Relaxed structures: F-43m CdTe(100) on P4mm BaTiO3(100)

4 cells of CdTe(100) on 5 of BaTiO3(100), with [01-1] along [02-1]; the film is strained by −2.2% and −3.7% in the plane and +4.2% along its normal. The learned potential PET-MAD placed the film on the substrate, for up to three pairs of terminations. DFT then relaxed up to 6 Å on each side of the interface, with the rest of the substrate held and the rest of the film rigid, and the same atoms of each slab alone.

The interface (25 Ba, 28 Cd, 75 O, 28 Te and 25 Ti atoms), relaxed in r2SCAN+rVV10:
181
Lattice="-7.9523 4.0379 0 -3.9762 -8.0758 0 0 0 56" pbc="T T F"
Ba -3.967 -8.055 7.429
O -5.971 -6.108 7.384
Ba -7.943 -4.018 7.429
Ba -3.967 -4.018 7.429
O -9.947 -2.07 7.384
O -5.971 -2.07 7.384
O -1.995 -2.07 7.384
Ba -7.943 0.02 7.429
Ba -3.966 0.02 7.429
O -5.971 1.968 7.384
O -3.985 -6.096 9.295
Ti -5.949 -6.001 9.277
O -9.943 -4.107 9.287
O -5.966 -4.107 9.287
O -7.961 -2.058 9.295
O -3.985 -2.058 9.295
Ti -9.925 -1.964 9.277
Ti -5.949 -1.964 9.277
Ti -1.972 -1.964 9.277
O -9.943 -0.069 9.287
O -5.966 -0.069 9.287
O -1.99 -0.069 9.287
O -7.961 1.98 9.295
O -3.985 1.98 9.295
Ti -5.949 2.074 9.277
Ba -3.973 -8.062 11.335
O -5.966 -6.103 11.324
Ba -7.949 -4.024 11.335
Ba -3.973 -4.024 11.335
O -9.943 -2.065 11.324
O -5.966 -2.065 11.324
O -1.99 -2.065 11.324
Ba -7.949 0.014 11.335
Ba -3.973 0.014 11.335
O -5.966 1.973 11.324
O -3.976 -6.101 13.295
Ti -5.964 -5.989 13.295
O -9.94 -4.123 13.295
O -5.964 -4.123 13.295
O -7.952 -2.064 13.295
O -3.976 -2.063 13.295
Ti -9.94 -1.951 13.295
Ti -5.964 -1.951 13.295
Ti -1.988 -1.951 13.295
O -9.94 -0.085 13.295
O -5.964 -0.085 13.295
O -1.988 -0.085 13.295
O -7.952 1.974 13.295
O -3.976 1.974 13.295
Ti -5.964 2.087 13.295
Ba -3.976 -8.063 15.283
O -5.964 -6.101 15.283
Ba -7.952 -4.025 15.283
Ba -3.976 -4.025 15.283
O -9.94 -2.064 15.283
O -5.964 -2.063 15.283
O -1.988 -2.063 15.283
Ba -7.952 0.013 15.283
Ba -3.976 0.013 15.283
O -5.964 1.974 15.283
O -3.976 -6.101 17.271
Ti -5.964 -5.989 17.271
O -9.94 -4.123 17.271
O -5.964 -4.123 17.271
O -7.952 -2.064 17.271
O -3.976 -2.063 17.271
Ti -9.94 -1.951 17.271
Ti -5.964 -1.951 17.271
Ti -1.988 -1.951 17.271
O -9.94 -0.085 17.271
O -5.964 -0.085 17.271
O -1.988 -0.085 17.271
O -7.952 1.974 17.271
O -3.976 1.974 17.271
Ti -5.964 2.087 17.271
Ba -3.976 -8.063 19.259
O -5.964 -6.101 19.259
Ba -7.952 -4.025 19.259
Ba -3.976 -4.025 19.259
O -9.94 -2.064 19.259
O -5.964 -2.063 19.259
O -1.988 -2.063 19.259
Ba -7.952 0.013 19.259
Ba -3.976 0.013 19.259
O -5.964 1.974 19.259
O -3.936 -6.115 21.247
Ti -6.027 -5.997 21.235
O -5.945 -4.147 21.241
O -7.911 -2.069 21.239
O -3.937 -2.071 21.249
Ti -9.997 -1.93 21.222
Ti -6.021 -1.942 21.213
Ti -2.052 -1.94 21.249
O -9.924 -0.09 21.226
O -5.951 -0.104 21.245
O -7.91 1.981 21.241
O -3.93 1.963 21.249
O -9.919 -4.123 21.252
O -1.98 -0.089 21.258
Ti -6.034 2.112 21.261
Ba -7.955 -4.044 23.224
O -5.934 -2.102 23.218
O -1.932 -2.1 23.224
O -9.928 -2.01 23.22
O -5.949 1.977 23.243
Ba -4.018 -8.04 23.314
O -5.946 -6.101 23.281
Ba -3.999 -4.077 23.272
Ba -4.049 0.007 23.302
Ba -7.931 0.054 23.285
O -9.913 -4.047 25.089
O -7.883 -2.15 25.066
O -3.928 -2.128 25.08
Ti -6.058 -2.033 25.09
Ti -9.912 -1.902 25.101
Ti -2.133 -1.948 25.135
O -2.009 -0.137 25.114
Ti -6.149 -6.067 25.208
O -9.805 -0.079 25.246
O -3.965 1.98 25.206
Ti -5.994 2.287 25.224
O -3.791 -6.04 25.323
O -5.982 -0.248 25.326
O -7.846 1.945 25.331
O -5.887 -4.204 25.358
Cd -4.324 -4.618 27.145
Cd -7.492 0.405 27.078
Te -5.741 -6.83 28.06
Te -5.907 2.499 28.12
Te -3.22 -2.437 28.253
Te -8.215 -1.875 28.311
Cd -11.733 -4.103 29.636
Cd -5.715 -2.041 29.73
Cd -7.73 -6.089 29.888
Cd -9.676 -0.102 30.018
Te -6.705 -4.05 31.513
Te -10.794 -2.182 31.527
Te -4.764 -0.071 31.519
Te -8.681 2.028 31.536
Cd -4.762 -5.123 33.227
Cd -8.738 -3.104 33.227
Cd -2.774 -1.085 33.227
Cd -6.75 0.934 33.227
Te -5.756 -7.141 34.912
Te -9.733 -5.123 34.912
Te -3.768 -3.103 34.912
Te -7.745 -1.085 34.912
Cd -7.744 -6.132 36.626
Cd -11.72 -4.113 36.626
Cd -5.756 -2.094 36.626
Cd -9.732 -0.075 36.626
Te -6.75 -4.113 38.311
Te -10.727 -2.094 38.311
Te -4.762 -0.075 38.311
Te -8.739 1.944 38.311
Cd -4.762 -5.123 40.025
Cd -8.738 -3.104 40.025
Cd -2.774 -1.085 40.025
Cd -6.75 0.934 40.025
Te -5.756 -7.141 41.71
Te -9.733 -5.123 41.71
Te -3.768 -3.103 41.71
Te -7.745 -1.085 41.71
Cd -7.744 -6.132 43.424
Cd -11.72 -4.113 43.424
Cd -5.756 -2.094 43.424
Cd -9.732 -0.075 43.424
Te -6.745 -4.103 45.104
Te -10.738 -2.101 45.104
Te -4.773 -0.082 45.104
Te -8.733 1.954 45.104
Cd -4.76 -5.117 46.832
Cd -8.741 -3.103 46.822
Cd -2.777 -1.084 46.822
Cd -6.748 0.94 46.832
Te -6.114 -6.966 48.553
Te -9.394 -5.283 48.567
Cd -11.73 -4.105 48.632
Te -3.429 -3.264 48.567
Cd -5.766 -2.086 48.632
Te -8.102 -0.909 48.553

The strained slab of F-43m CdTe(100) alone (28 Cd and 28 Te atoms), relaxed in r2SCAN+rVV10:
56
Lattice="-7.9523 4.0379 0 -3.9762 -8.0758 0 0 0 34.56" pbc="T T F"
Cd -4.749 -5.11 6.954
Te -9.544 -4.764 7.033
Te -3.578 -2.745 7.035
Te -7.91 -1.417 7.032
Te -1.946 0.603 7.033
Cd -6.739 0.948 6.952
Cd -7.734 -6.12 8.784
Cd -11.711 -4.103 8.775
Cd -5.745 -2.083 8.775
Cd -9.721 -0.066 8.784
Te -6.721 -4.108 10.482
Te -10.734 -2.078 10.482
Te -4.769 -0.058 10.482
Te -8.71 1.948 10.483
Cd -4.751 -5.112 12.186
Cd -8.727 -3.093 12.186
Cd -2.763 -1.074 12.186
Cd -6.739 0.945 12.186
Te -5.745 -7.131 13.871
Te -9.722 -5.112 13.871
Te -3.757 -3.093 13.871
Te -7.733 -1.074 13.871
Cd -7.733 -6.121 15.585
Cd -11.709 -4.102 15.585
Cd -5.745 -2.083 15.585
Cd -9.721 -0.064 15.585
Te -6.739 -4.102 17.27
Te -10.716 -2.083 17.27
Te -4.751 -0.064 17.27
Te -8.727 1.955 17.27
Cd -4.751 -5.112 18.984
Cd -8.727 -3.093 18.984
Cd -2.763 -1.074 18.984
Cd -6.739 0.945 18.984
Te -5.745 -7.131 20.669
Te -9.722 -5.112 20.669
Te -3.757 -3.093 20.669
Te -7.733 -1.074 20.669
Cd -7.733 -6.121 22.383
Cd -11.709 -4.102 22.383
Cd -5.745 -2.083 22.383
Cd -9.721 -0.064 22.383
Te -6.734 -4.092 24.063
Te -10.726 -2.09 24.062
Te -4.762 -0.071 24.062
Te -8.722 1.965 24.063
Cd -4.749 -5.106 25.791
Cd -8.73 -3.092 25.78
Cd -2.766 -1.073 25.78
Cd -6.737 0.951 25.791
Te -6.103 -6.955 27.512
Te -9.383 -5.272 27.526
Te -3.418 -3.253 27.526
Te -8.091 -0.899 27.512
Cd -11.719 -4.094 27.59
Cd -5.755 -2.075 27.59

The interface (25 Ba, 28 Cd, 75 O, 28 Te and 25 Ti atoms), relaxed in r2SCAN+rVV10:
181
Lattice="-7.9523 4.0379 0 -3.9762 -8.0758 0 0 0 56" pbc="T T F"
O -3.88 -6.147 7.192
O -9.894 -4.188 7.214
O -5.917 -4.189 7.214
O -7.856 -2.109 7.192
O -3.88 -2.109 7.192
O -9.893 -0.151 7.214
O -5.917 -0.151 7.214
O -1.941 -0.151 7.214
O -7.856 1.929 7.192
O -3.88 1.929 7.192
Ti -6.04 -5.98 7.324
Ti -10.016 -1.942 7.324
Ti -6.04 -1.942 7.324
Ti -2.064 -1.942 7.324
Ti -6.04 2.096 7.324
Ba -7.971 -4.029 9.125
Ba -3.995 -4.029 9.125
Ba -7.971 0.009 9.125
Ba -3.995 0.009 9.125
Ba -0.019 0.009 9.125
O -5.942 -6.109 9.205
O -9.918 -2.072 9.205
O -5.942 -2.072 9.205
O -1.966 -2.072 9.205
O -5.942 1.966 9.205
O -3.928 -6.114 11.192
Ti -6.033 -5.975 11.21
O -9.921 -4.141 11.195
O -5.945 -4.141 11.195
O -7.904 -2.076 11.192
O -3.928 -2.076 11.192
Ti -10.009 -1.937 11.21
Ti -6.033 -1.937 11.21
Ti -2.057 -1.937 11.21
O -9.921 -0.103 11.195
O -5.945 -0.103 11.195
O -1.969 -0.103 11.195
O -7.904 1.962 11.192
O -3.928 1.962 11.192
Ti -6.033 2.101 11.21
Ba -3.976 -8.063 13.178
O -5.964 -6.101 13.178
Ba -7.952 -4.025 13.178
Ba -3.976 -4.025 13.178
O -9.94 -2.064 13.178
O -5.964 -2.063 13.178
O -1.988 -2.063 13.178
Ba -7.952 0.013 13.178
Ba -3.976 0.013 13.178
O -5.964 1.974 13.178
O -3.976 -6.101 15.166
Ti -5.964 -5.989 15.166
O -9.94 -4.123 15.166
O -5.964 -4.123 15.166
O -7.952 -2.064 15.166
O -3.976 -2.063 15.166
Ti -9.94 -1.951 15.166
Ti -5.964 -1.951 15.166
Ti -1.988 -1.951 15.166
O -9.94 -0.085 15.166
O -5.964 -0.085 15.166
O -1.988 -0.085 15.166
O -7.952 1.974 15.166
O -3.976 1.974 15.166
Ti -5.964 2.087 15.166
Ba -3.976 -8.063 17.154
O -5.964 -6.101 17.154
Ba -7.952 -4.025 17.154
Ba -3.976 -4.025 17.154
O -9.94 -2.064 17.154
O -5.964 -2.063 17.154
O -1.988 -2.063 17.154
Ba -7.952 0.013 17.154
Ba -3.976 0.013 17.154
O -5.964 1.974 17.154
O -3.976 -6.101 19.142
Ti -5.964 -5.989 19.142
O -9.94 -4.123 19.142
O -5.964 -4.123 19.142
O -7.952 -2.064 19.142
O -3.976 -2.063 19.142
Ti -9.94 -1.951 19.142
Ti -5.964 -1.951 19.142
Ti -1.988 -1.951 19.142
O -9.94 -0.085 19.142
O -5.964 -0.085 19.142
O -1.988 -0.085 19.142
O -7.952 1.974 19.142
O -3.976 1.974 19.142
Ti -5.964 2.087 19.142
O -5.946 -6.124 21.086
Ba -11.923 -4.029 21.119
Ba -7.939 -4.036 21.112
Ba -3.995 -4.025 21.12
O -5.967 -2.069 21.09
Ba -7.926 0.01 21.122
Ba -3.992 0.02 21.112
O -5.987 1.984 21.09
O -1.993 -2.07 21.174
O -9.94 -2.042 21.173
O -5.96 -4.105 23.104
Ti -9.924 -1.976 23.106
Ti -1.985 -1.955 23.111
O -5.962 -0.075 23.105
O -3.984 1.989 23.084
O -3.953 -6.11 23.157
Ti -5.956 -5.999 23.152
O -9.938 -4.078 23.166
O -7.986 -2.07 23.162
O -3.958 -2.068 23.172
Ti -5.95 -1.969 23.182
O -9.942 -0.084 23.21
O -2.005 -0.097 23.157
O -7.991 1.989 23.157
Ti -5.941 2.085 23.164
O -5.998 -6.09 24.969
O -5.988 -2.069 25.009
Ba -7.92 0.025 25.039
O -5.941 1.944 24.982
Ba -3.975 -8.068 25.081
Ba -7.899 -4.077 25.075
Ba -3.996 -4.049 25.064
Ba -4.012 0.045 25.08
O -9.95 -2.065 25.272
O -1.984 -2.03 25.271
Cd -9.709 -2.214 27.443
Cd -2.194 -1.773 27.462
Te -1.975 0.999 28.202
Te -10.053 -4.834 28.282
Te -4.528 -3.039 28.424
Te -8.268 -0.146 28.538
Cd -7.913 -5.845 29.912
Cd -4.084 -7.974 30.092
Cd -6.245 -1.578 30.128
Cd -2.554 -3.741 30.298
Te -7.191 -3.739 31.716
Te -3.286 -5.915 31.834
Te -1.267 -1.776 31.831
Te -5.145 0.404 31.755
Cd -5.213 -4.763 33.489
Cd -9.189 -2.744 33.489
Cd -3.225 -0.725 33.489
Cd -7.201 1.294 33.489
Te -6.207 -6.782 35.174
Te -10.183 -4.763 35.174
Te -4.219 -2.744 35.174
Te -8.195 -0.725 35.174
Cd -4.218 -7.792 36.888
Cd -8.195 -5.773 36.888
Cd -2.23 -3.754 36.888
Cd -6.207 -1.735 36.888
Te -3.225 -5.772 38.573
Te -7.201 -3.753 38.573
Te -1.237 -1.735 38.573
Te -5.213 0.284 38.573
Cd -5.213 -4.763 40.287
Cd -9.189 -2.744 40.287
Cd -3.225 -0.725 40.287
Cd -7.201 1.294 40.287
Te -6.207 -6.782 41.972
Te -10.183 -4.763 41.972
Te -4.219 -2.744 41.972
Te -8.195 -0.725 41.972
Cd -4.218 -7.792 43.686
Cd -8.195 -5.773 43.686
Cd -2.23 -3.754 43.686
Cd -6.207 -1.735 43.686
Te -3.22 -5.762 45.366
Te -7.212 -3.761 45.365
Te -1.248 -1.742 45.365
Te -5.208 0.295 45.366
Cd -5.215 -4.763 47.083
Cd -9.187 -2.738 47.094
Cd -3.223 -0.719 47.094
Cd -7.204 1.294 47.083
Te -5.868 -6.943 48.829
Te -10.54 -4.588 48.815
Te -4.576 -2.569 48.815
Te -7.856 -0.886 48.829
Cd -8.205 -5.764 48.893
Cd -2.24 -3.745 48.893

The strained slab of F-43m CdTe(100) alone (28 Cd and 28 Te atoms), relaxed in r2SCAN+rVV10:
56
Lattice="-7.9523 4.0379 0 -3.9762 -8.0758 0 0 0 38.4" pbc="T T F"
Te -8.274 -5.244 6.996
Te -2.362 -3.331 6.999
Cd -6.786 -5.997 9.085
Cd -9.762 -4.487 9.082
Cd -3.801 -2.473 9.081
Cd -8.781 0.044 9.085
Te -5.296 -4.239 10.709
Te -9.271 -2.227 10.696
Te -3.307 -0.204 10.68
Te -7.287 1.814 10.693
Cd -3.316 -5.278 12.414
Cd -7.282 -3.224 12.417
Cd -1.319 -1.203 12.411
Cd -5.306 0.779 12.408
Te -4.306 -7.277 14.094
Te -8.283 -5.258 14.094
Te -2.318 -3.24 14.094
Te -6.295 -1.22 14.094
Cd -6.294 -6.268 15.808
Cd -10.27 -4.249 15.808
Cd -4.306 -2.23 15.808
Cd -8.282 -0.211 15.808
Te -5.301 -4.249 17.493
Te -9.277 -2.23 17.493
Te -3.312 -0.211 17.493
Te -7.289 1.808 17.493
Cd -3.312 -5.259 19.207
Cd -7.288 -3.24 19.207
Cd -1.324 -1.221 19.207
Cd -5.3 0.798 19.207
Te -4.306 -7.277 20.892
Te -8.283 -5.258 20.892
Te -2.318 -3.24 20.892
Te -6.295 -1.22 20.892
Cd -6.294 -6.268 22.606
Cd -10.27 -4.249 22.606
Cd -4.306 -2.23 22.606
Cd -8.282 -0.211 22.606
Te -5.301 -4.249 24.291
Te -9.277 -2.23 24.291
Te -3.312 -0.211 24.291
Te -7.289 1.808 24.291
Cd -3.326 -5.237 25.996
Cd -7.267 -3.255 25.998
Cd -1.303 -1.236 25.998
Cd -5.314 0.82 25.996
Te -4.309 -7.273 27.685
Te -8.288 -5.253 27.709
Te -2.324 -3.234 27.709
Te -6.297 -1.216 27.685
Cd -10.029 -3.739 29.319
Cd -4.064 -1.72 29.319
Cd -8.536 -0.724 29.318
Cd -2.571 1.295 29.318
Te -9.288 -2.231 31.402
Te -3.324 -0.212 31.402
